Relaxed structures from a DFT study of the Si vacancy at the Si core of the basal 90° Shockley partial in SiC (P63mc)

They can include metastable forms and reference structures, such as a clean host or a free molecule. Learned potentials proposed many of the starting structures, and made any amorphous part.

The defect in the dipole's cell (C448Si447), relaxed in r2SCAN:
895
Lattice="19.5527 -20.1928 -1.5565 17.7566 20.1928 1.5522 0 0 12.3107" pbc="T T T"
Si 8.974 -2.383 -0.185
C 8.888 -5.498 -0.064
C 17.548 -17.966 -0.021
Si 19.347 -17.344 -0.013
C 19.44 -15.452 -0.014
Si 15.925 -14.793 -0.014
Si 21.232 -14.828 -0.013
C 15.967 -12.902 -0.013
C 21.277 -12.926 -0.014
Si 14.206 -12.263 -0.016
Si 19.506 -12.29 -0.013
Si 24.849 -12.317 -0.019
C 14.206 -10.391 -0.014
C 19.518 -10.398 -0.012
C 24.863 -10.407 -0.013
Si 12.43 -9.781 -0.017
Si 17.741 -9.765 -0.012
Si 23.082 -9.762 -0.011
Si 28.431 -9.769 -0.015
C 12.413 -7.908 -0.02
C 17.722 -7.872 -0.01
C 23.077 -7.851 -0.007
C 28.437 -7.84 -0.009
Si 8.883 -7.347 -0.037
Si 14.173 -7.277 -0.012
Si 19.492 -7.242 -0.007
Si 24.859 -7.206 -0.006
Si 30.226 -7.209 -0.011
C 14.134 -5.4 -0.007
C 19.444 -5.352 -0.003
C 24.837 -5.294 -0.001
C 30.243 -5.288 -0.011
Si 10.645 -4.882 -0.019
Si 5.403 -4.81 -0.022
Si 15.88 -4.746 -0.003
Si 21.21 -4.71 -0.002
Si 32.059 -4.686 -0.009
Si 26.627 -4.621 0.012
C 10.654 -3.052 -0.007
C 5.482 -2.923 -0.019
C 15.784 -2.855 0.007
C 21.108 -2.816 0
C 32.123 -2.775 -0.012
C 26.596 -2.687 0.036
Si 13.998 -2.252 0.007
Si 3.779 -2.238 0.01
Si 19.29 -2.202 0.004
Si 24.728 -2.133 0.017
Si 30.323 -2.118 -0.014
C 13.8 -0.365 0.032
C 19.1 -0.316 0.011
C 35.973 -0.303 -0.007
C 24.56 -0.249 0.034
C 4.041 -0.346 0.07
Si 5.924 0.242 0.122
Si 12.002 0.229 0.075
Si 9.409 0.205 1.204
C 8.068 -3.024 1.362
C 8.971 2.094 1.413
C 20.211 -17.982 1.528
Si 22.025 -17.365 1.534
C 22.109 -15.47 1.527
C 16.793 -15.433 1.522
Si 23.912 -14.856 1.521
Si 18.572 -14.81 1.524
C 13.327 -12.87 1.524
C 18.618 -12.914 1.525
C 23.948 -12.945 1.521
Si 16.853 -12.279 1.524
Si 22.173 -12.301 1.525
C 11.551 -10.398 1.523
C 16.859 -10.395 1.526
C 22.188 -10.4 1.527
C 27.537 -10.417 1.523
Si 9.773 -9.798 1.518
Si 15.085 -9.769 1.525
Si 20.407 -9.765 1.528
Si 25.758 -9.763 1.526
C 9.765 -7.934 1.508
C 15.066 -7.887 1.526
C 20.392 -7.864 1.532
C 25.758 -7.842 1.532
Si 11.531 -7.318 1.524
Si 16.827 -7.254 1.53
Si 22.169 -7.231 1.533
Si 27.541 -7.194 1.532
C 6.252 -5.452 1.515
C 11.511 -5.457 1.53
C 16.779 -5.368 1.535
C 22.126 -5.335 1.537
C 27.54 -5.274 1.542
Si 8.027 -4.873 1.456
Si 13.245 -4.782 1.531
Si 18.535 -4.726 1.537
Si 23.901 -4.683 1.536
Si 29.346 -4.635 1.534
C 2.874 -2.869 1.54
C 13.173 -2.892 1.545
C 18.429 -2.833 1.542
C 23.809 -2.785 1.535
C 29.377 -2.714 1.534
Si 6.367 -2.357 1.526
Si 11.4 -2.308 1.528
Si 16.626 -2.216 1.547
Si 21.977 -2.184 1.538
Si 33.081 -2.17 1.527
C 1.324 -0.317 1.548
C 21.782 -0.3 1.53
C 33.305 -0.278 1.499
Si 19.957 0.326 1.541
Si 35.12 0.338 1.522
Si 29.639 0.472 1.487
C 3.34 2.192 1.549
C 19.767 2.216 1.546
C 30.032 2.327 1.541
Si 5.173 2.793 1.544
Si 10.759 2.755 1.517
Si 16.175 2.819 1.55
Si 21.516 2.858 1.545
Si 31.81 2.903 1.536
Si 26.752 2.963 1.532
C 5.242 4.693 1.535
C 10.692 4.657 1.532
C 16.081 4.71 1.545
C 21.42 4.743 1.545
C 31.909 4.789 1.537
Si 7.053 5.302 1.509
Si 12.476 5.312 1.541
Si 17.853 5.352 1.545
Si 23.174 5.392 1.546
Si 28.43 5.472 1.533
C 7.074 7.223 1.527
C 12.447 7.223 1.542
C 17.805 7.248 1.544
C 23.13 7.277 1.542
C 28.431 7.338 1.537
Si 10.656 7.848 1.539
Si 16.018 7.868 1.544
Si 21.352 7.884 1.543
Si 26.655 7.922 1.54
C 10.657 9.767 1.542
C 16.007 9.764 1.544
C 21.332 9.764 1.541
C 26.645 9.785 1.533
Si 14.229 10.401 1.544
Si 19.56 10.395 1.543
Si 24.869 10.388 1.537
C 14.245 12.311 1.547
C 19.569 12.287 1.543
C 24.865 12.256 1.533
Si 16.034 12.931 1.546
Si 21.344 12.9 1.541
C 16.082 14.827 1.548
C 21.382 14.783 1.542
Si 17.879 15.451 1.548
Si 27.551 -2.048 1.601
C 11.162 -0.419 1.596
C 16.419 -0.331 1.564
Si 3.136 0.301 1.566
Si 14.591 0.285 1.587
Si 25.441 0.453 1.554
C 14.4 2.177 1.553
C 25.034 2.292 1.567
C 26.682 4.849 1.568
C 17.982 17.348 1.554
Si 16.23 17.995 1.552
C 6.739 -0.522 1.759
C 27.663 -0.188 1.823
C 8.274 -0.525 2.471
Si 8.806 -2.355 2.906
Si 8.882 -7.333 3.043
C 8.877 -5.473 3.019
Si 10.618 -4.826 3.05
C 24.465 -0.257 3.035
C 30.669 -0.22 2.953
Si 32.463 0.371 3.022
Si 7.94 2.716 2.972
C 7.953 4.638 3.026
C 17.551 -17.964 3.056
Si 19.346 -17.343 3.064
C 19.441 -15.45 3.064
Si 15.942 -14.778 3.062
Si 21.231 -14.826 3.064
C 15.974 -12.893 3.064
C 21.276 -12.925 3.064
Si 14.208 -12.268 3.063
Si 19.506 -12.29 3.065
Si 24.851 -12.319 3.058
C 14.207 -10.396 3.065
C 19.518 -10.398 3.067
C 24.864 -10.408 3.064
Si 12.433 -9.785 3.061
Si 17.741 -9.765 3.066
Si 23.081 -9.764 3.067
Si 28.431 -9.767 3.063
C 12.42 -7.917 3.058
C 17.722 -7.872 3.069
C 23.072 -7.855 3.072
C 28.436 -7.838 3.071
Si 14.176 -7.277 3.063
Si 19.491 -7.242 3.071
Si 24.853 -7.212 3.072
Si 30.225 -7.204 3.071
C 14.138 -5.4 3.066
C 19.442 -5.352 3.076
C 24.823 -5.307 3.076
C 30.242 -5.28 3.077
Si 5.403 -4.815 3.064
Si 15.881 -4.743 3.074
Si 21.208 -4.71 3.076
Si 32.063 -4.687 3.071
Si 26.606 -4.64 3.078
C 5.487 -2.937 3.073
C 10.575 -2.931 3.058
C 15.782 -2.85 3.084
C 21.104 -2.816 3.078
C 32.135 -2.786 3.072
C 26.539 -2.729 3.087
Si 3.773 -2.248 3.08
Si 13.99 -2.245 3.089
Si 19.288 -2.2 3.08
Si 24.686 -2.141 3.071
Si 30.35 -2.09 3.056
C 13.717 -0.364 3.144
C 3.958 -0.35 3.11
C 19.095 -0.315 3.076
C 35.972 -0.301 3.067
Si 5.757 0.239 3.147
Si 0.479 0.321 3.089
Si 17.283 0.311 3.089
Si 22.618 0.354 3.056
C 6.061 2.129 3.067
C 11.673 2.12 3.088
C 17.097 2.203 3.085
C 22.401 2.239 3.083
C 32.675 2.259 3.061
Si 13.468 2.78 3.093
Si 18.855 2.839 3.081
Si 24.133 2.897 3.088
Si 34.456 2.87 3.068
Si 29.266 3.024 3.09
C 13.386 4.679 3.083
C 18.759 4.726 3.081
C 24.056 4.779 3.087
C 29.3 4.873 3.079
Si 9.76 5.274 3.066
Si 15.168 5.332 3.085
Si 20.519 5.369 3.08
Si 31.065 5.449 3.075
Si 25.799 5.45 3.084
C 9.758 7.203 3.076
C 15.127 7.236 3.083
C 20.471 7.259 3.08
C 25.774 7.321 3.082
Si 7.976 7.856 3.07
Si 13.337 7.857 3.082
Si 18.691 7.876 3.081
Si 24.001 7.907 3.079
Si 29.311 7.931 3.075
C 13.332 9.765 3.083
C 18.674 9.764 3.081
C 23.984 9.775 3.076
Si 11.552 10.415 3.082
Si 16.899 10.398 3.082
Si 22.212 10.392 3.079
C 11.563 12.341 3.086
C 16.914 12.298 3.083
C 22.214 12.273 3.079
Si 18.695 12.918 3.083
Si 23.988 12.872 3.072
Si 13.358 12.953 3.084
C 18.744 14.809 3.085
C 13.395 14.857 3.085
Si 20.53 15.428 3.083
Si 15.205 15.47 3.086
C 15.298 17.37 3.088
Si 18.894 17.979 3.093
Si 11.833 0.22 3.19
C 27.538 2.4 3.159
Si 27.804 0.58 3.508
Si 8.338 0.213 4.295
C 8.054 -3.002 4.496
Si 29.923 0.549 4.479
C 8.796 2.08 4.503
C 20.207 -17.98 4.605
Si 22.02 -17.363 4.609
C 22.108 -15.468 4.603
C 16.796 -15.433 4.601
Si 23.911 -14.855 4.597
Si 18.575 -14.81 4.604
C 13.322 -12.88 4.601
C 18.618 -12.914 4.605
C 23.948 -12.945 4.597
Si 16.853 -12.278 4.604
Si 22.173 -12.301 4.603
C 11.551 -10.398 4.599
C 16.859 -10.395 4.606
C 22.188 -10.401 4.606
C 27.537 -10.418 4.599
Si 9.774 -9.797 4.593
Si 15.085 -9.769 4.603
Si 20.407 -9.764 4.606
Si 25.758 -9.764 4.604
C 9.767 -7.935 4.581
C 15.065 -7.885 4.604
C 20.392 -7.863 4.61
C 25.757 -7.841 4.61
Si 11.53 -7.315 4.588
Si 16.827 -7.253 4.608
Si 22.169 -7.229 4.611
Si 27.54 -7.192 4.612
C 6.253 -5.458 4.596
C 11.509 -5.451 4.582
C 16.779 -5.367 4.613
C 22.126 -5.331 4.616
C 27.528 -5.262 4.623
Si 8.018 -4.864 4.555
Si 13.252 -4.793 4.605
Si 18.535 -4.724 4.616
Si 23.902 -4.68 4.617
Si 29.324 -4.609 4.608
C 2.875 -2.863 4.62
C 13.188 -2.913 4.617
C 18.43 -2.83 4.621
C 23.811 -2.776 4.623
C 29.313 -2.632 4.605
Si 11.419 -2.361 4.629
Si 6.37 -2.298 4.609
Si 16.629 -2.215 4.623
Si 21.966 -2.176 4.619
Si 33.096 -2.172 4.597
C 1.333 -0.317 4.64
C 16.436 -0.329 4.63
C 21.744 -0.293 4.597
C 33.307 -0.278 4.574
Si 14.618 0.287 4.645
Si 19.934 0.327 4.612
Si 35.117 0.339 4.599
Si 25.11 0.382 4.638
C 3.352 2.186 4.633
C 14.417 2.18 4.626
C 19.749 2.217 4.62
C 24.969 2.282 4.648
C 30.134 2.397 4.61
Si 10.691 2.682 4.601
Si 5.192 2.778 4.628
Si 16.183 2.822 4.625
Si 21.493 2.86 4.616
Si 31.878 2.943 4.608
Si 26.667 3.005 4.65
C 10.659 4.616 4.612
C 5.249 4.683 4.615
C 16.086 4.711 4.622
C 21.41 4.746 4.619
C 31.935 4.815 4.612
C 26.661 4.859 4.639
Si 7.06 5.288 4.588
Si 12.459 5.292 4.618
Si 17.856 5.353 4.622
Si 23.157 5.409 4.613
Si 28.424 5.467 4.62
C 7.077 7.215 4.604
C 12.439 7.212 4.619
C 17.807 7.249 4.621
C 23.123 7.287 4.615
C 28.426 7.333 4.618
Si 10.653 7.849 4.615
Si 16.02 7.868 4.621
Si 21.347 7.888 4.618
Si 26.651 7.928 4.616
C 10.656 9.767 4.618
C 16.008 9.764 4.621
C 21.329 9.767 4.618
C 26.644 9.787 4.61
Si 14.23 10.403 4.62
Si 19.558 10.396 4.62
Si 24.868 10.391 4.613
C 14.246 12.312 4.621
C 19.567 12.287 4.621
C 24.866 12.262 4.61
Si 16.035 12.931 4.622
Si 21.343 12.9 4.619
C 16.083 14.827 4.623
C 21.381 14.782 4.62
Si 17.879 15.452 4.624
C 17.984 17.351 4.63
Si 16.23 17.996 4.626
Si 27.363 -2.077 4.659
C 6.588 -0.402 4.689
Si 3.161 0.297 4.667
C 11.034 -0.532 4.84
C 26.846 -0.249 4.832
C 9.487 -0.552 5.513
Si 8.974 -2.383 5.97
C 17.552 -17.966 6.141
Si 19.349 -17.344 6.146
C 19.442 -15.452 6.144
Si 15.931 -14.792 6.138
Si 21.233 -14.828 6.144
C 15.966 -12.902 6.14
C 21.277 -12.926 6.143
Si 14.203 -12.269 6.14
Si 19.507 -12.29 6.143
Si 24.849 -12.318 6.136
C 14.205 -10.396 6.141
C 19.519 -10.398 6.145
C 24.862 -10.407 6.142
Si 12.43 -9.78 6.138
Si 17.742 -9.764 6.145
Si 23.081 -9.763 6.145
Si 28.432 -9.772 6.139
C 12.414 -7.907 6.135
C 17.722 -7.871 6.147
C 23.074 -7.852 6.149
C 28.44 -7.845 6.144
Si 8.882 -7.347 6.118
Si 14.174 -7.276 6.143
Si 19.492 -7.241 6.149
Si 30.229 -7.215 6.135
C 8.888 -5.498 6.091
C 14.135 -5.399 6.148
C 30.252 -5.297 6.13
Si 10.645 -4.882 6.137
Si 5.402 -4.81 6.133
Si 32.07 -4.694 6.139
C 10.654 -3.052 6.148
C 5.481 -2.923 6.137
C 32.148 -2.79 6.132
Si 30.367 -2.114 6.116
C 35.959 -0.301 6.148
C 30.662 -0.222 6.06
Si 32.48 0.374 6.108
C 11.701 2.121 6.145
C 32.69 2.258 6.144
Si 7.952 2.719 6.091
C 7.956 4.641 6.126
Si 9.761 5.277 6.146
Si 31.06 5.436 6.15
Si 7.976 7.855 6.146
Si 24.855 -7.21 6.151
C 19.442 -5.35 6.154
C 24.826 -5.299 6.16
Si 15.882 -4.744 6.153
Si 21.208 -4.707 6.156
Si 26.614 -4.641 6.18
C 15.787 -2.852 6.163
C 21.102 -2.809 6.162
C 26.559 -2.712 6.23
Si 14 -2.251 6.163
Si 3.777 -2.238 6.165
Si 19.285 -2.197 6.163
Si 24.654 -2.128 6.188
C 13.804 -0.364 6.188
C 4.039 -0.346 6.226
C 19.095 -0.311 6.168
C 24.27 -0.263 6.163
Si 12.004 0.229 6.23
Si 0.465 0.323 6.166
Si 17.274 0.311 6.175
Si 22.52 0.353 6.163
C 6.092 2.138 6.184
C 17.092 2.203 6.168
C 22.36 2.245 6.161
C 27.508 2.383 6.195
Si 13.481 2.792 6.157
Si 18.852 2.838 6.165
Si 24.069 2.944 6.152
Si 34.467 2.87 6.151
Si 29.265 2.967 6.15
C 13.392 4.685 6.158
C 18.758 4.726 6.162
C 24.034 4.811 6.153
C 29.291 4.835 6.157
Si 15.172 5.335 6.16
Si 20.518 5.369 6.161
Si 25.78 5.471 6.16
C 9.759 7.205 6.152
C 15.13 7.237 6.159
C 20.472 7.26 6.159
C 25.77 7.331 6.156
Si 13.338 7.856 6.157
Si 18.691 7.876 6.16
Si 23.994 7.91 6.156
Si 29.311 7.933 6.153
C 13.334 9.763 6.157
C 18.673 9.764 6.16
C 23.982 9.777 6.153
Si 11.554 10.41 6.157
Si 16.899 10.398 6.16
Si 22.21 10.393 6.157
C 11.568 12.331 6.158
C 16.913 12.299 6.161
C 22.214 12.273 6.157
Si 13.362 12.948 6.16
Si 18.695 12.919 6.161
Si 23.988 12.87 6.151
C 13.402 14.85 6.16
C 18.743 14.811 6.163
Si 20.53 15.432 6.162
Si 15.209 15.468 6.162
C 15.307 17.368 6.163
Si 18.894 17.98 6.173
Si 5.923 0.242 6.278
Si 27.185 0.57 6.448
Si 9.41 0.205 7.358
C 8.068 -3.024 7.517
Si 8.026 -4.873 7.611
Si 29.936 0.404 7.63
Si 25.101 0.561 7.625
C 8.971 2.095 7.569
C 20.21 -17.982 7.688
Si 22.024 -17.366 7.691
C 22.109 -15.47 7.684
C 16.79 -15.435 7.678
Si 23.912 -14.857 7.677
Si 18.571 -14.811 7.681
C 13.323 -12.881 7.678
C 18.616 -12.915 7.681
C 23.948 -12.946 7.677
Si 16.851 -12.282 7.68
Si 22.173 -12.301 7.681
C 11.551 -10.398 7.676
C 16.858 -10.397 7.682
C 22.188 -10.4 7.684
C 27.538 -10.419 7.677
Si 9.773 -9.798 7.675
Si 15.084 -9.77 7.68
Si 20.407 -9.764 7.684
Si 25.758 -9.765 7.681
C 9.765 -7.934 7.664
C 15.066 -7.887 7.68
C 20.392 -7.864 7.688
C 25.76 -7.843 7.687
Si 11.531 -7.318 7.68
Si 16.827 -7.253 7.686
Si 22.168 -7.229 7.689
Si 27.547 -7.205 7.687
C 6.252 -5.452 7.67
C 11.511 -5.457 7.685
C 16.779 -5.367 7.691
C 22.124 -5.332 7.695
C 27.556 -5.288 7.694
Si 13.245 -4.782 7.687
Si 18.535 -4.723 7.694
Si 23.898 -4.68 7.701
Si 29.378 -4.675 7.684
C 2.872 -2.868 7.696
C 13.174 -2.891 7.7
C 18.43 -2.829 7.703
C 23.794 -2.781 7.716
C 29.449 -2.776 7.679
Si 6.367 -2.357 7.681
Si 11.4 -2.308 7.684
Si 16.627 -2.215 7.706
Si 21.961 -2.174 7.709
Si 33.087 -2.177 7.68
Si 27.658 -2.132 7.71
C 1.316 -0.317 7.705
C 16.424 -0.329 7.726
C 21.741 -0.29 7.727
C 28.218 -0.272 7.684
C 33.287 -0.278 7.677
Si 3.133 0.301 7.722
Si 14.594 0.286 7.745
Si 19.935 0.329 7.719
Si 35.114 0.339 7.689
C 3.338 2.192 7.705
C 14.402 2.178 7.71
C 19.751 2.219 7.709
C 30.081 2.289 7.68
C 24.912 2.407 7.701
Si 5.172 2.793 7.699
Si 10.76 2.755 7.672
Si 16.177 2.819 7.708
Si 21.494 2.864 7.709
Si 31.849 2.902 7.681
Si 26.645 3.051 7.699
C 5.242 4.693 7.691
C 10.693 4.657 7.688
C 16.083 4.71 7.702
C 21.411 4.748 7.704
C 31.915 4.784 7.688
C 26.661 4.886 7.701
Si 7.053 5.302 7.664
Si 12.477 5.312 7.697
Si 17.855 5.351 7.702
Si 23.158 5.409 7.706
Si 28.425 5.474 7.689
C 7.074 7.223 7.682
C 12.447 7.223 7.697
C 17.807 7.248 7.7
C 23.124 7.288 7.699
C 28.428 7.336 7.691
Si 10.656 7.848 7.693
Si 16.02 7.867 7.699
Si 21.347 7.888 7.699
Si 26.651 7.931 7.694
C 10.658 9.766 7.696
C 16.008 9.763 7.699
C 21.329 9.767 7.697
C 26.645 9.79 7.688
Si 14.229 10.4 7.698
Si 19.558 10.396 7.698
Si 24.867 10.389 7.692
C 14.245 12.309 7.699
C 19.567 12.289 7.699
C 24.864 12.257 7.688
Si 16.034 12.93 7.7
Si 21.343 12.901 7.696
C 16.082 14.826 7.702
C 21.382 14.784 7.697
Si 17.878 15.451 7.703
C 17.981 17.35 7.709
Si 16.228 17.995 7.704
C 11.163 -0.419 7.751
C 6.739 -0.522 7.914
C 8.275 -0.525 8.626
Si 8.806 -2.355 9.061
Si 27.552 0.579 9.135
Si 7.941 2.716 9.127
C 17.542 -17.966 9.22
Si 19.342 -17.344 9.223
C 19.437 -15.452 9.22
Si 15.93 -14.789 9.216
Si 21.229 -14.827 9.221
C 15.968 -12.902 9.218
C 21.275 -12.925 9.22
Si 14.206 -12.269 9.218
Si 19.505 -12.29 9.221
Si 24.851 -12.319 9.214
C 14.207 -10.396 9.217
C 19.518 -10.398 9.223
C 24.864 -10.408 9.22
Si 12.432 -9.786 9.216
Si 17.741 -9.766 9.222
Si 23.082 -9.763 9.222
Si 28.432 -9.771 9.219
C 12.42 -7.918 9.213
C 17.722 -7.873 9.224
C 23.076 -7.852 9.226
C 28.44 -7.845 9.227
Si 8.882 -7.334 9.199
Si 14.176 -7.278 9.218
Si 19.492 -7.242 9.227
Si 24.858 -7.209 9.227
Si 30.231 -7.219 9.228
C 8.877 -5.474 9.174
C 14.138 -5.401 9.221
C 19.443 -5.351 9.232
C 24.835 -5.3 9.231
C 30.256 -5.306 9.235
Si 5.403 -4.816 9.219
Si 10.618 -4.826 9.205
Si 15.88 -4.743 9.23
Si 21.209 -4.708 9.236
Si 32.072 -4.699 9.226
Si 26.625 -4.641 9.221
C 5.487 -2.938 9.228
C 10.575 -2.932 9.213
C 15.781 -2.85 9.24
C 21.103 -2.813 9.248
C 32.152 -2.794 9.229
C 26.596 -2.712 9.208
Si 3.773 -2.248 9.235
Si 13.989 -2.245 9.245
Si 19.288 -2.199 9.246
Si 24.719 -2.119 9.221
Si 30.374 -2.138 9.23
C 35.962 -0.301 9.235
C 24.5 -0.226 9.244
C 30.646 -0.237 9.23
Si 0.475 0.32 9.249
Si 32.478 0.376 9.234
C 6.061 2.129 9.222
C 11.673 2.12 9.244
C 17.099 2.203 9.248
C 22.389 2.246 9.249
C 32.671 2.257 9.229
C 27.502 2.396 9.21
Si 13.468 2.78 9.249
Si 18.857 2.84 9.248
Si 34.457 2.87 9.23
Si 29.259 2.987 9.204
C 7.953 4.638 9.181
C 13.387 4.679 9.238
C 18.76 4.727 9.243
C 29.291 4.842 9.221
Si 9.761 5.274 9.221
Si 15.169 5.332 9.241
Si 20.52 5.37 9.245
Si 31.059 5.436 9.226
Si 25.79 5.468 9.25
C 9.759 7.202 9.231
C 15.128 7.236 9.239
C 20.473 7.26 9.24
C 25.772 7.332 9.233
Si 7.976 7.855 9.225
Si 13.338 7.856 9.238
Si 18.691 7.876 9.239
Si 23.998 7.909 9.238
Si 29.311 7.932 9.231
C 13.333 9.764 9.238
C 18.673 9.764 9.237
C 23.982 9.776 9.233
Si 11.553 10.412 9.235
Si 16.899 10.398 9.238
Si 22.211 10.393 9.235
C 11.565 12.335 9.237
C 16.913 12.299 9.239
C 22.214 12.274 9.234
Si 13.36 12.948 9.238
Si 18.694 12.919 9.239
Si 23.988 12.872 9.228
C 18.742 14.81 9.241
C 13.399 14.851 9.239
Si 20.529 15.429 9.239
Si 15.207 15.468 9.241
C 15.302 17.369 9.243
Si 18.891 17.98 9.249
C 13.717 -0.364 9.3
C 3.958 -0.35 9.264
C 19.1 -0.314 9.258
Si 5.757 0.239 9.301
Si 11.833 0.221 9.346
Si 17.285 0.311 9.258
Si 22.629 0.363 9.251
Si 24.101 2.941 9.267
C 24.045 4.81 9.253
Si 8.338 0.213 10.449
C 27.203 -0.231 10.637
Si 9.774 -9.8 10.75
C 9.766 -7.937 10.737
Si 11.529 -7.316 10.743
C 11.509 -5.451 10.738
Si 8.018 -4.864 10.711
C 8.054 -3.002 10.651
Si 29.862 0.529 10.743
C 8.796 2.08 10.658
Si 7.06 5.288 10.744
C 20.209 -17.981 10.76
Si 22.021 -17.363 10.764
C 22.108 -15.468 10.758
C 16.785 -15.436 10.757
Si 23.911 -14.855 10.752
Si 18.568 -14.812 10.759
C 13.33 -12.871 10.757
C 18.615 -12.916 10.759
C 23.948 -12.945 10.752
Si 16.85 -12.282 10.759
Si 22.173 -12.3 10.758
C 11.552 -10.399 10.754
C 16.858 -10.397 10.76
C 22.188 -10.4 10.761
C 27.537 -10.419 10.755
Si 15.084 -9.769 10.757
Si 20.408 -9.763 10.761
Si 25.758 -9.764 10.759
C 15.064 -7.885 10.759
C 20.395 -7.862 10.765
C 25.759 -7.842 10.765
Si 16.826 -7.253 10.763
Si 22.173 -7.226 10.766
Si 27.541 -7.194 10.765
C 6.253 -5.458 10.751
C 16.778 -5.368 10.768
C 22.135 -5.328 10.771
C 27.535 -5.266 10.771
Si 13.251 -4.793 10.76
Si 18.534 -4.726 10.772
Si 23.914 -4.672 10.771
Si 29.336 -4.632 10.762
C 2.876 -2.864 10.776
C 13.187 -2.913 10.772
C 18.427 -2.834 10.779
C 23.842 -2.764 10.774
C 29.347 -2.682 10.755
Si 11.419 -2.361 10.784
Si 6.37 -2.298 10.764
Si 16.627 -2.217 10.78
Si 21.992 -2.178 10.78
Si 33.089 -2.174 10.768
Si 27.467 -2.072 10.771
C 6.588 -0.402 10.843
C 1.336 -0.318 10.795
C 16.432 -0.331 10.789
C 21.81 -0.293 10.795
C 33.288 -0.278 10.773
Si 3.163 0.296 10.821
Si 14.616 0.287 10.802
Si 19.965 0.328 10.791
Si 35.112 0.338 10.775
Si 25.373 0.442 10.819
C 3.354 2.186 10.789
C 14.416 2.18 10.783
C 19.765 2.217 10.788
C 25.012 2.298 10.775
C 30.058 2.354 10.756
Si 10.69 2.682 10.756
Si 5.193 2.778 10.783
Si 16.183 2.822 10.783
Si 21.513 2.858 10.792
Si 31.838 2.922 10.763
Si 26.722 2.982 10.841
C 10.659 4.616 10.767
C 5.249 4.683 10.771
C 16.086 4.712 10.779
C 21.419 4.745 10.785
C 31.914 4.796 10.766
C 26.674 4.857 10.763
Si 12.459 5.292 10.774
Si 17.856 5.353 10.78
Si 23.168 5.406 10.792
Si 28.428 5.464 10.775
C 7.077 7.215 10.76
C 12.439 7.212 10.774
C 17.807 7.249 10.778
C 23.127 7.285 10.781
C 28.432 7.333 10.766
Si 10.654 7.848 10.771
Si 16.02 7.868 10.777
Si 21.35 7.887 10.779
Si 26.655 7.923 10.773
C 10.658 9.766 10.774
C 16.008 9.764 10.777
C 21.33 9.766 10.775
C 26.645 9.784 10.767
Si 14.229 10.402 10.777
Si 19.559 10.395 10.776
Si 24.87 10.39 10.77
C 14.245 12.312 10.779
C 19.567 12.287 10.777
C 24.866 12.261 10.765
Si 16.034 12.931 10.778
Si 21.343 12.899 10.775
C 16.081 14.828 10.78
C 21.381 14.781 10.776
Si 17.878 15.452 10.781
C 17.981 17.352 10.788
Si 16.226 17.995 10.785
C 11.033 -0.532 10.994
C 9.486 -0.552 11.669
Si 7.952 2.719 12.246
C 30.515 -0.219 12.282
Si 0.472 0.321 12.321
Si 17.276 0.31 12.33
Si 22.672 0.358 12.332
Si 32.425 0.38 12.301
C 6.093 2.138 12.339
C 11.699 2.121 12.3
C 17.096 2.202 12.324
C 22.423 2.239 12.326
C 32.648 2.258 12.304
C 27.53 2.427 12.326
Si 13.479 2.792 12.312
Si 18.858 2.837 12.323
Si 24.159 2.895 12.329
Si 34.444 2.868 12.309
Si 29.198 2.988 12.317
C 7.957 4.641 12.281
C 13.391 4.686 12.313
C 18.759 4.726 12.319
C 24.067 4.777 12.323
C 29.311 4.864 12.307
Si 9.761 5.278 12.301
Si 15.171 5.336 12.315
Si 20.521 5.368 12.32
Si 25.815 5.437 12.324
Si 31.059 5.445 12.309
C 9.759 7.205 12.308
C 15.129 7.238 12.315
C 20.472 7.259 12.316
C 25.78 7.312 12.313
Si 7.976 7.855 12.302
Si 13.338 7.856 12.312
Si 18.691 7.876 12.316
Si 24.006 7.902 12.316
Si 29.314 7.93 12.308
C 13.334 9.763 12.314
C 18.674 9.764 12.315
C 23.986 9.772 12.31
Si 11.554 10.41 12.315
Si 16.899 10.398 12.316
Si 22.214 10.39 12.313
C 11.568 12.329 12.321
C 16.913 12.299 12.317
C 22.215 12.272 12.312
Si 13.361 12.949 12.32
Si 18.695 12.919 12.316
Si 23.989 12.869 12.306
C 18.743 14.811 12.318
C 13.4 14.853 12.323
Si 20.53 15.431 12.318
Si 15.207 15.469 12.321
C 15.302 17.37 12.325
Si 18.895 17.98 12.329
